Relaxed structures: P42/mnm MoO2(100) on R32 Ni3S2(10-11)

6 cells of MoO2(100) on 5 of Ni3S2(10-11), with [01-1] along [1-210]; the film is strained by +2.8% and −1.4% in the plane and −0.6% along its normal. The learned potential PET-MAD placed the film on the substrate, for up to three pairs of terminations. DFT then relaxed up to 6 Å on each side of the interface, with the rest of the substrate held and the rest of the film rigid, and the same atoms of each slab alone.

The interface (30 Mo, 45 Ni, 60 O and 30 S atoms), relaxed in r2SCAN+rVV10:
165
Lattice="-3.9824 4.0212 0 -12.142 -8.0423 0 0 0 38.4" pbc="T T F"
S -11.127 -6.992 7.092
S -11.088 -2.97 7.092
S -7.066 -2.97 7.092
S -7.027 1.051 7.092
S -3.006 1.051 7.092
Ni -13.108 -3.802 7.225
Ni -9.087 -3.802 7.225
Ni -9.048 0.219 7.225
Ni -5.027 0.219 7.225
Ni -1.005 0.219 7.225
Ni -15.066 -4.97 8.084
Ni -11.044 -4.97 8.084
Ni -11.005 -0.949 8.084
Ni -6.984 -0.949 8.084
Ni -2.962 -0.949 8.084
S -13.041 -4.945 9.115
S -9.02 -4.945 9.115
S -8.981 -0.924 9.115
S -4.96 -0.924 9.115
S -4.921 3.098 9.115
Ni -12.021 -6.933 9.182
Ni -11.982 -2.912 9.182
Ni -7.96 -2.912 9.182
Ni -7.921 1.109 9.182
Ni -3.9 1.109 9.182
Ni -13.07 -3.977 11.114
Ni -9.048 -3.977 11.114
Ni -9.009 0.044 11.114
Ni -4.988 0.044 11.114
Ni -0.967 0.044 11.114
S -11.075 -7.001 11.159
S -11.036 -2.98 11.159
S -7.015 -2.979 11.159
S -6.976 1.042 11.159
S -2.955 1.042 11.159
Ni -15.069 -5.009 12.138
Ni -11.048 -5.009 12.138
Ni -11.009 -0.988 12.138
Ni -6.987 -0.988 12.138
Ni -2.966 -0.988 12.138
S -13.079 -4.981 13.146
S -9.068 -4.994 13.115
Ni -8.041 -2.978 13.143
S -9.011 -0.988 13.086
S -4.977 -0.984 13.099
Ni -7.983 1.051 13.148
Ni -12.1 -6.979 13.191
Ni -12.081 -2.974 13.171
Ni -3.96 1.059 13.185
S -4.944 3.068 13.152
Ni -9.036 -0.035 15.042
Ni -9.151 -4.011 15.078
S -7.048 -3.076 15.097
Ni -4.996 -0.067 15.075
S -6.978 0.966 15.136
S -11.139 -6.996 15.222
Ni -13.143 -3.979 15.171
S -11.172 -2.996 15.211
Ni -0.972 0.024 15.177
S -3.025 0.978 15.258
Ni -6.971 -1.093 16.045
Ni -11.083 -4.949 16.247
Ni -2.936 -1.085 16.206
Ni -11.097 -1.02 16.155
Ni -15.075 -5.077 16.252
S -9.045 -1.071 16.927
Ni -8.108 -2.964 17.031
S -4.989 -1.187 17.008
Ni -8.015 0.864 17.131
Ni -12.009 -6.994 17.25
S -13.075 -4.956 17.181
S -9.098 -4.815 17.223
Ni -4.203 0.919 17.177
S -4.914 3.069 17.171
Ni -12.329 -2.878 17.343
O -7.541 0.237 18.971
O -4.661 0.707 19.035
O -11.417 -6.651 19.137
O -2.116 1.227 19.055
O -12.491 -2.601 19.263
O -9.864 -1.477 19.436
Mo -7.704 -5.065 20.197
Mo -12.942 -6.277 20.309
Mo -10.007 -5.766 20.308
Mo -8.711 -0.366 20.352
Mo -6.131 0.521 20.358
Mo -3.413 1.07 20.471
O -14.595 -5.423 21.139
O -11.76 -4.883 21.093
O -6.344 -3.573 21.099
O -9.191 -4.19 21.193
O -7.746 1.173 21.288
O -5.031 1.898 21.251
O -12.557 -7.472 21.647
O -5.742 -0.857 21.557
O -13.742 -2.929 21.746
O -11.173 -2.125 21.67
O -8.335 -1.627 21.717
O -3.028 -0.292 21.703
Mo -15.015 -4.254 22.748
Mo -12.034 -3.577 22.707
Mo -9.637 -2.943 22.7
Mo -6.644 -2.26 22.694
Mo -4.27 -1.615 22.74
Mo -5.269 3.165 22.773
O -13.267 -4.933 23.649
O -7.879 -3.596 23.655
O -6.489 1.81 23.716
O -10.536 -4.355 23.754
O -5.177 -3.02 23.782
O -3.771 2.379 23.791
O -11.281 -6.976 24.133
O -12.513 -2.317 24.132
O -9.879 -1.632 24.118
O -7.128 -0.947 24.099
O -4.51 -0.262 24.108
O -1.786 0.405 24.133
Mo -12.86 -6.289 25.159
Mo -10.173 -5.619 25.159
Mo -7.485 -4.949 25.159
Mo -8.78 -0.258 25.159
Mo -6.093 0.412 25.159
Mo -3.405 1.083 25.159
O -14.472 -5.606 26.223
O -11.785 -4.935 26.223
O -9.098 -4.265 26.223
O -6.41 -3.595 26.223
O -7.705 1.096 26.223
O -5.018 1.766 26.223
O -12.478 -7.605 26.584
O -13.773 -2.914 26.584
O -11.085 -2.244 26.584
O -8.398 -1.573 26.584
O -5.71 -0.903 26.584
O -3.023 -0.233 26.584
Mo -14.845 -4.293 27.561
Mo -12.158 -3.623 27.561
Mo -9.471 -2.953 27.561
Mo -6.783 -2.283 27.561
Mo -4.096 -1.613 27.561
Mo -5.391 3.079 27.561
O -13.239 -4.973 28.697
O -10.551 -4.303 28.697
O -7.864 -3.632 28.697
O -5.177 -2.962 28.697
O -6.471 1.729 28.697
O -3.784 2.399 28.697
O -11.234 -7.063 29.126
O -12.529 -2.372 29.126
O -9.842 -1.702 29.126
O -7.154 -1.032 29.126
O -4.467 -0.361 29.126
O -1.78 0.309 29.126
Mo -12.87 -6.274 29.963
Mo -10.183 -5.604 29.963
Mo -7.495 -4.934 29.963
Mo -8.79 -0.242 29.963
Mo -6.103 0.428 29.963
Mo -3.416 1.098 29.963
O -11.578 -5.737 31.267
O -8.89 -5.067 31.267
O -10.185 -0.376 31.267
O -7.498 0.295 31.267
O -4.81 0.965 31.267
O -2.123 1.635 31.267

The strained slab of P42/mnm MoO2(100) alone (30 Mo and 60 O atoms), relaxed in r2SCAN+rVV10:
90
Lattice="-3.9824 4.0212 0 -12.142 -8.0423 0 0 0 25.6" pbc="T T F"
O -11.5 -6.261 6.772
O -8.876 -5.554 6.756
O -10.108 -0.896 6.771
O -7.483 -0.191 6.756
O -4.732 0.44 6.772
O -2.109 1.15 6.755
Mo -12.97 -6.187 8.029
Mo -7.595 -4.846 8.029
Mo -6.203 0.515 8.029
Mo -10.247 -5.623 8.095
Mo -8.855 -0.261 8.095
Mo -3.479 1.079 8.095
O -14.659 -5.375 8.764
O -11.87 -4.692 8.762
O -9.284 -4.035 8.764
O -6.496 -3.351 8.762
O -7.892 1.327 8.763
O -5.103 2.01 8.762
O -12.619 -7.414 9.339
O -11.226 -2.053 9.339
O -5.851 -0.712 9.34
O -13.86 -2.891 9.4
O -8.486 -1.551 9.4
O -3.111 -0.211 9.4
Mo -15.102 -4.245 10.423
Mo -12.115 -3.512 10.427
Mo -9.727 -2.905 10.423
Mo -6.74 -2.172 10.427
Mo -4.353 -1.564 10.423
Mo -1.365 -0.832 10.427
O -13.341 -4.892 11.34
O -7.966 -3.551 11.34
O -6.574 1.81 11.34
O -10.629 -4.325 11.445
O -5.254 -2.984 11.445
O -3.862 2.377 11.445
O -11.355 -6.96 11.816
O -12.602 -2.261 11.812
O -9.963 -1.599 11.816
O -7.227 -0.921 11.812
O -4.588 -0.259 11.816
O -1.852 0.419 11.812
Mo -12.943 -6.254 12.849
Mo -10.256 -5.583 12.849
Mo -7.568 -4.913 12.849
Mo -8.863 -0.222 12.849
Mo -6.176 0.448 12.849
Mo -3.488 1.118 12.849
O -14.555 -5.57 13.914
O -11.868 -4.9 13.914
O -9.181 -4.229 13.914
O -6.493 -3.559 13.914
O -7.788 1.132 13.914
O -5.101 1.802 13.914
O -12.56 -7.569 14.275
O -13.855 -2.878 14.275
O -11.168 -2.208 14.275
O -8.481 -1.538 14.275
O -5.793 -0.867 14.275
O -3.106 -0.197 14.275
Mo -14.928 -4.257 15.252
Mo -12.241 -3.587 15.252
Mo -9.553 -2.917 15.252
Mo -6.866 -2.247 15.252
Mo -4.179 -1.577 15.252
Mo -1.491 -0.906 15.252
O -13.322 -4.937 16.387
O -10.634 -4.267 16.387
O -7.947 -3.597 16.387
O -5.259 -2.926 16.387
O -6.554 1.765 16.387
O -3.867 2.435 16.387
O -11.317 -7.027 16.817
O -12.612 -2.336 16.817
O -9.925 -1.666 16.817
O -7.237 -0.996 16.817
O -4.55 -0.326 16.817
O -1.863 0.345 16.817
Mo -12.953 -6.238 17.653
Mo -10.266 -5.568 17.653
Mo -7.578 -4.898 17.653
Mo -8.873 -0.206 17.653
Mo -6.186 0.464 17.653
Mo -3.498 1.134 17.653
O -11.66 -5.701 18.957
O -8.973 -5.031 18.957
O -10.268 -0.34 18.957
O -7.581 0.33 18.957
O -4.893 1.001 18.957
O -2.206 1.671 18.957
